Relaxed structures: Mg3La on amorphous ZrO2

The learned potential PET-MAD made the oxide and the electrode by melting and quenching. DFT then relaxed the atoms toward forces of 0.1 eV/Å.

A periodic stack of oxide and electrode (La11Mg34O84Zr42), relaxed in r2SCAN:
171
Lattice="10.5 0 0 0 10.5 0 0 0 26.8684" pbc="T T T"
Zr 6.741 8.743 0.303
Zr 4.091 0.218 0.418
Zr 8.041 2.016 0.383
Zr 3.665 3.663 0.554
O 0.358 5.475 0.653
O 7.23 0.164 0.937
O 7.362 4.035 0.876
O 5.887 6.916 1.014
O 1.851 2.923 1.186
Zr 9.947 7.061 1.166
O 9.745 2.994 1.277
O 2.266 0.014 1.372
O 4.994 9.231 1.498
O 4.667 1.853 1.733
O 2.444 7.762 1.777
O 8.168 8.45 1.837
O 10.361 0.367 1.926
O 4.026 5.103 1.96
Zr 4.289 7.46 2.352
O 8.746 5.93 2.473
O 7.794 1.911 2.582
Zr 8.472 10.259 2.596
Zr 0.903 2.182 2.758
Zr 8.264 3.952 2.778
Zr 1.626 9.194 2.995
O 10.443 7.92 3.063
Zr 5.735 1.578 3.502
O 6.155 3.66 3.72
O 3.585 9.002 3.707
O 6.703 10.32 3.731
O 10.078 3.393 3.787
O 2.497 3.218 3.923
O 1.451 0.605 4.022
Zr 3.955 4.729 3.959
O 5.218 6.551 4.135
Zr 8.97 6.961 4.223
O 2.649 6.151 4.318
O 9.25 10.112 4.517
O 8.221 4.922 4.721
O 4.177 1.189 4.848
O 1.449 8.832 5.244
O 7.596 7.996 5.258
O 6.833 1.756 5.475
O 10.327 6.268 5.509
Zr 3.596 9.788 5.546
Zr 10.175 4.077 5.731
Zr 7.466 10.306 5.705
Zr 6.785 3.8 5.782
O 4.486 3.859 5.804
Zr 0.304 0.127 5.881
Zr 2.687 2.461 5.871
O 0.577 2.189 5.973
Zr 1.817 6.822 5.965
Zr 5.737 7.389 5.961
O 5.57 9.494 6.117
O 1.632 4.511 6.344
O 3.707 7.777 6.388
O 2.374 0.484 6.705
O 8.577 3.561 6.846
O 9.016 0.297 6.909
O 6.255 5.548 6.865
Mg 4.569 4.611 7.694
Mg 1.731 4.774 8.379
Mg 1.962 10.305 8.642
Mg 7.108 6.454 8.69
Mg 3.525 7.432 8.741
Mg 9.157 0.112 8.819
Mg 8.733 3.51 8.795
Mg 6.055 9.303 9.079
Mg 4.117 1.965 9.296
La 0.145 7.509 9.514
Mg 1.025 2.61 10.242
Mg 5.768 4.277 10.513
Mg 0.17 0.011 11.355
La 7.158 1.456 11.431
Mg 8.141 8.791 11.43
Mg 5.67 7.09 11.463
La 9.068 5.269 11.567
La 3.619 9.707 11.568
Mg 2.434 5.425 11.797
Mg 3.718 2.477 12.268
Mg 0.41 7.981 12.862
Mg 0.259 2.66 13.177
Mg 5.498 4.804 13.406
Mg 9.085 0.086 13.982
Mg 1.771 0.216 14.007
Mg 5.656 0.122 14.414
Mg 0.296 5.428 14.588
La 3.49 7.45 14.562
La 7.624 7.516 14.595
La 8.033 3.302 15.136
La 2.978 3.412 15.457
La 0.377 8.405 16.227
Mg 0.255 1.494 16.25
Mg 3.219 10.327 16.457
Mg 5.58 5.287 16.728
Mg 8.053 10.391 16.77
Mg 5.629 1.86 17.166
Mg 0.241 4.182 17.474
Mg 2.727 6.208 17.869
Mg 8.336 5.901 18.316
Mg 8.394 2.488 18.424
La 5.543 8.808 18.626
Mg 10.377 0.079 18.913
La 2.61 2.021 19.021
O 1.847 6.779 19.639
Mg 5.395 5.647 19.724
O 9.266 6.505 20.041
O 4.975 3.802 20.307
O 7.114 8.937 20.29
O 1.161 0.652 20.415
O 8.177 2.388 20.469
O 1.576 3.625 20.459
Zr 0.443 5.449 20.469
O 4.006 9.291 20.469
Zr 10.258 2.437 20.855
Zr 7.861 0.139 21.044
Zr 3.064 7.512 21.01
O 5.996 1.159 21.212
O 3.374 2.006 21.261
Zr 6.588 3.275 21.424
Zr 8.066 7.346 21.428
O 4.43 6.09 21.499
Zr 3.322 4.059 21.658
O 9.258 9.071 21.701
Zr 4.257 0.372 21.866
O 9.866 4.256 21.914
O 7.213 5.275 21.953
O 1.925 5.687 22.097
Zr 0.411 10.189 22.098
O 1.744 8.507 22.211
O 6.443 7.752 22.663
O 10.005 1.496 22.754
O 5.069 4.032 22.99
O 2.265 0.281 23.128
O 7.474 10.489 23.15
O 7.522 2.775 23.251
O 4.387 9.271 23.26
Zr 5.598 6.096 23.417
O 8.982 6.76 23.377
O 2.477 3.508 23.49
Zr 8.836 4.568 23.646
O 4.655 1.471 23.675
O 3.61 6.802 24.029
Zr 2.591 8.767 24.113
Zr 1.971 5.517 24.241
Zr 6.243 9.166 24.183
O 10.333 9.827 24.27
Zr 8.771 1.095 24.372
Zr 2.667 1.738 24.455
O 6.99 4.917 24.61
Zr 5.736 2.905 24.652
O 0.081 4.952 24.7
O 1.158 7.399 24.696
Zr 9.624 7.983 24.903
O 6.052 7.259 25.203
O 9.102 3.11 25.377
O 7.931 9.156 25.402
O 6.97 1.642 25.557
O 1.101 1.854 25.706
O 2.578 10.11 25.71
O 5.338 9.799 25.909
O 2.389 4.446 25.993
O 4.008 2.009 26.066
O 5.133 4.335 26.115
O 9.357 0.758 26.334
Zr 0.363 3.753 26.492
O 8.515 6.786 26.472
Zr 6.735 5.629 26.571
Zr 0.707 0.032 26.754
O 0.023 8.624 26.811

A periodic stack of oxide and electrode (La11Mg34O84Zr42), relaxed in r2SCAN:
171
Lattice="10.5 0 0 0 10.5 0 0 0 27.0138" pbc="T T T"
Zr 8.568 9.574 0.133
O 4.895 10.261 0.068
O 0.837 0.878 0.295
O 9.322 4.579 0.322
Zr 1.535 5.898 0.291
Zr 4.02 8.443 0.275
Zr 7.951 2.891 0.368
Zr 2.184 2.442 0.509
O 8.694 0.986 0.855
O 6.749 4.69 0.941
O 6.155 1.872 0.957
O 4.971 6.66 1.021
O 2.213 7.693 1.175
O 6.88 9.023 1.193
O 2.324 4.35 1.391
Zr 4.772 4.536 1.522
O 8.237 6.889 1.533
O 3.552 1.386 1.61
O 9.575 9.327 1.965
Zr 5.553 0.258 2.059
O 0.427 6.17 2.093
Zr 10.136 0.951 2.302
Zr 9.101 5.155 2.28
O 4.248 9.126 2.317
O 8.715 3.015 2.415
O 1.207 2.305 2.479
Zr 0.809 8.171 2.813
O 1.255 10.182 2.917
O 3.617 5.546 3.019
Zr 7.83 8.349 3.05
O 5.42 3.621 3.1
O 6.232 7.058 3.408
Zr 4.191 7.371 3.405
O 7.118 10.291 3.409
Zr 2.688 1.052 3.477
Zr 1.856 4.428 3.562
O 10.37 4.347 3.839
O 4.705 0.88 3.952
O 9.658 7.807 4.057
O 3.014 2.93 4.232
O 7.911 5.048 4.166
O 2.233 7.758 4.178
O 9.691 1.23 4.289
Zr 8.806 3.168 4.587
Zr 5.134 2.822 4.867
O 7.094 2.083 5.138
O 7.401 8.435 5.173
Zr 6.523 6.165 5.303
O 2.179 5.128 5.417
O 4.565 6.993 5.382
Zr 7.185 0.022 5.488
O 2.043 0.623 5.494
O 5.753 4.462 6.003
Zr 9.204 7.94 6.212
Zr 0.179 1.042 6.28
O 9.863 2.89 6.333
Zr 2.582 7.001 6.264
O 0.53 7.252 6.521
O 9.117 10.062 6.492
O 5.598 10.457 6.535
O 4.071 2.466 6.653
Mg 2.406 3.723 6.846
Zr 3.614 0.327 6.882
O 7.848 6.527 6.858
O 3.019 8.883 7.023
Mg 5.122 3.788 7.852
Mg 10.052 3.371 8.357
Mg 0.33 6.483 8.398
Mg 9.331 10.103 8.708
Mg 2.478 8.643 8.949
Mg 1.681 1.346 9.233
La 7.351 6.441 9.2
Mg 7.334 2.067 9.461
La 2.583 5.136 10.128
Mg 4.468 0.883 10.225
Mg 7.125 9.676 10.826
Mg 5.671 3.942 10.938
Mg 4.569 7.955 11.067
La 10.054 8.069 11.249
La 9.723 1.499 11.561
La 10.05 5.091 11.572
Mg 2.254 9.956 11.585
Mg 6.339 1.504 12.659
Mg 7.165 7.092 12.727
La 2.56 2.519 12.766
Mg 4.543 5.648 13.08
Mg 2.098 7.164 13.167
Mg 7.488 4.164 13.338
Mg 8.335 9.759 13.832
Mg 0.831 10.074 14.14
La 4.549 9.549 14.259
Mg 9.728 6.8 14.549
Mg 4.988 3.421 14.897
La 9.755 2.635 15.302
La 1.909 4.668 15.74
Mg 4.624 6.484 15.957
La 6.541 0.94 16.111
Mg 7.162 8.016 16.063
Mg 1.897 8.181 16.185
Mg 2.511 1.25 16.251
Mg 7.303 4.812 16.39
Mg 9.668 9.796 16.697
Mg 10.061 6.197 17.539
Mg 4.393 3.338 17.9
Mg 4.346 9.806 18.093
Mg 8.702 1.891 18.627
Mg 1.047 3.464 18.812
Mg 7.311 9.258 18.859
La 2.977 6.748 19.271
O 5.088 3.547 19.712
O 7.799 0.461 19.935
O 7.82 2.994 20.127
Zr 6.124 1.774 20.265
O 5.021 6.679 20.589
O 7.553 8.426 20.709
O 0.474 3.247 20.818
O 2.894 4.916 20.862
O 1.416 7.162 21.058
Zr 4.883 4.778 21.299
O 9.539 5.591 21.265
Zr 5.228 8.658 21.255
O 0.326 10.378 21.274
O 5.155 0.295 21.447
Zr 8.78 10.111 21.535
Zr 8.792 3.717 21.671
Zr 1.114 5.181 21.777
Zr 1.796 9.001 21.835
O 5.511 2.802 22.113
O 6.965 5.082 22.102
Zr 8.049 6.887 22.077
O 9.209 1.654 22.193
Zr 0.851 1.776 22.369
O 2.454 0.398 22.622
O 3.756 8.376 22.694
O 9.322 8.396 22.719
Zr 4.206 1.401 22.983
O 2.551 2.904 23.012
O 6.456 7.908 23.011
O 7.599 10.446 23.129
O 0.095 3.79 23.243
O 4.518 5.208 23.476
O 8.11 3.396 23.608
O 1.964 5.738 23.573
O 1.274 8.401 23.8
O 9.068 6.051 23.894
Zr 6.268 4.147 24.09
O 0.122 0.895 24.181
Zr 8.532 1.483 24.287
Zr 3.08 7.407 24.324
O 5.109 0.278 24.422
O 4.62 2.871 24.482
Zr 2.998 4.17 24.627
Zr 9.916 7.766 24.608
Zr 6.46 9.201 24.561
Zr 9.919 4.483 25.097
O 6.829 5.418 25.436
O 7.669 0.088 25.613
O 6.801 2.564 25.556
Zr 1.363 10.489 25.569
O 5.255 7.889 25.678
O 7.97 8.015 25.727
O 2.838 1.423 25.753
O 9.333 2.645 25.798
O 2.751 8.946 25.759
O 1.36 3.957 25.945
O 3.094 6.063 25.948
O 0.186 6.341 25.87
O 10.3 9.198 26.066
Zr 5.024 1.621 26.199
O 4.086 3.432 26.87
Zr 6.792 6.637 27.001

A periodic stack of oxide and electrode (La11Mg34O84Zr42), relaxed in r2SCAN:
171
Lattice="10.5 0 0 0 10.5 0 0 0 26.414" pbc="T T T"
O 2.466 0.203 0.429
Zr 3.604 7.273 0.351
Zr 8.755 8.818 0.439
O 4.793 8.952 0.456
Zr 9.774 3.744 0.627
Zr 6.944 5.5 0.551
O 8.574 1.903 0.763
O 1.052 2.432 0.764
O 0.899 4.961 0.928
O 1.769 8.005 0.942
Zr 6.535 2.076 1.124
O 10.384 10.187 1.129
O 5.094 6.197 1.213
O 7.246 7.59 1.196
O 5.179 0.719 1.693
O 3.206 3.664 1.708
O 6.062 3.929 1.7
O 9.749 7.554 1.65
O 7.79 10.014 1.828
O 8.543 5.001 1.914
Zr 1.778 9.719 2.114
Zr 5.873 9.308 2.235
Zr 0.948 6.447 2.261
O 3.087 6.659 2.489
Zr 9.335 0.999 2.56
O 9.953 2.965 2.655
Zr 4.444 4.983 2.718
Zr 1.617 2.84 2.921
Zr 8.162 6.906 3.041
O 7.429 1.933 3.144
O 0.885 0.743 3.226
O 3.651 9.437 3.169
Zr 7.415 4.018 3.543
O 6.076 7.786 3.596
O 1.818 4.777 3.665
O 1.245 8.3 3.652
O 3.213 1.961 3.821
O 10.176 6.17 3.867
O 5.447 3.709 4.059
O 6.091 10.328 4.234
Zr 3.32 7.543 4.418
O 9.156 0.632 4.589
O 8.53 8.341 4.553
Zr 4.053 0.474 4.7
O 7.722 5.704 4.702
O 4.279 5.798 4.727
O 0.709 2.827 4.992
Zr 10.397 7.764 5.219
Zr 7.381 1.329 5.329
Zr 1.012 4.745 5.543
Zr 6.529 8.536 5.477
O 7.61 3.339 5.62
Zr 0.394 0.915 5.74
O 4.407 8.704 5.736
O 2.355 0.133 5.802
O 1.907 7.073 5.824
Zr 4.721 3.93 5.906
O 5.185 1.751 5.985
O 2.784 4.079 6.383
O 10.023 6.037 6.476
O 0.016 9.355 6.529
Zr 7.812 5.379 6.698
O 7.001 10.212 6.667
O 7.453 7.409 6.924
O 5.85 4.922 7.241
La 2.41 9.005 7.477
Mg 5.499 0.736 7.777
Mg 2.146 2.99 7.949
Mg 9.468 2.624 8.138
La 8.67 9.386 8.187
Mg 10.498 5.735 8.48
La 5.121 4.854 9.547
Mg 0.78 0.817 9.752
Mg 4.97 8.904 9.915
Mg 3.907 1.67 9.993
Mg 6.977 1.852 10.245
Mg 2.529 6.828 10.28
Mg 8.461 4.575 10.405
Mg 1.329 4.002 10.612
Mg 6.903 7.035 11.609
La 10.189 7.352 11.591
Mg 7.971 9.805 11.745
Mg 2.078 9.712 11.976
Mg 5.155 0.262 12.312
La 9.755 2.053 12.54
Mg 2.702 2.114 12.694
Mg 4.121 7.441 12.699
La 5.881 4.008 12.776
Mg 1.91 4.877 13.337
Mg 9.07 5.191 13.887
Mg 7.08 1.069 14.305
Mg 9.936 9.716 14.443
Mg 1.404 7.533 14.608
La 6.733 8.352 14.89
La 3.684 10.2 15.136
Mg 3.797 3.25 15.336
Mg 1.018 1.615 15.471
Mg 3.976 6.365 15.559
Mg 8.817 2.829 15.918
Mg 6.945 5.076 16.23
Mg 9.47 7.226 16.44
Mg 5.929 1.75 16.901
La 1.079 4.62 16.986
Mg 3.11 1.703 17.876
La 8.515 10.254 17.895
Mg 4.635 4.669 18.03
La 1.583 8.904 18.034
Mg 5.164 9.351 17.989
Mg 7.509 3.294 18.847
O 0.155 0.04 19.007
O 1.009 4.234 19.306
Mg 8.344 6.752 19.315
O 2.213 7.498 19.807
O 4.611 9.005 19.901
O 8.076 4.863 19.962
O 4.345 5.244 20.086
Zr 2.787 3.777 20.241
O 8.83 2.395 20.306
O 8.105 0.015 20.374
O 6.355 6.977 20.501
O 6.209 3.123 20.583
Zr 3.815 0.693 20.748
Zr 9.965 4.146 20.661
O 9.993 6.218 20.728
Zr 10.121 0.678 20.752
Zr 4.072 7.271 20.82
Zr 6.597 9.085 20.827
Zr 6.348 5.038 21.187
O 0.74 2.321 21.284
Zr 0.734 7.575 21.259
O 5.723 0.401 21.465
Zr 7.24 1.683 21.56
O 2.491 10.048 21.606
O 3.279 2.372 21.71
O 10.347 9.366 21.704
O 2.054 4.833 21.932
O 2.56 7.405 22.333
O 5.106 8.245 22.428
O 7.733 8.594 22.477
O 9.941 3.994 22.68
O 4.971 5.63 22.8
O 7.678 5.708 22.843
O 8.692 0.827 22.935
Zr 1.571 3.124 23.036
O 6.751 2.696 23.345
O 10.411 7.335 23.331
Zr 2.73 9.263 23.49
Zr 6.534 7.225 23.562
Zr 9.363 9.223 23.571
Zr 2.932 5.825 23.763
Zr 9.648 5.556 23.928
O 3.474 3.798 23.989
O 4.084 10.428 24.202
O 0.957 9.872 24.291
O 1.152 4.821 24.425
Zr 5.48 3.964 24.461
O 1.907 2.005 24.726
Zr 8.034 1.729 24.807
O 3.237 7.682 24.752
O 8.204 7.993 24.934
O 6.057 5.923 25.12
O 9.868 2.541 25.163
O 9.155 10.394 25.325
Zr 0.593 0.829 25.781
O 6.496 0.781 25.775
O 7.033 3.455 25.826
O 8.966 5.268 25.762
O 3.348 5.431 25.833
O 4.495 2.549 25.988
Zr 4.406 0.438 26.065
Zr 2.61 3.562 26.139
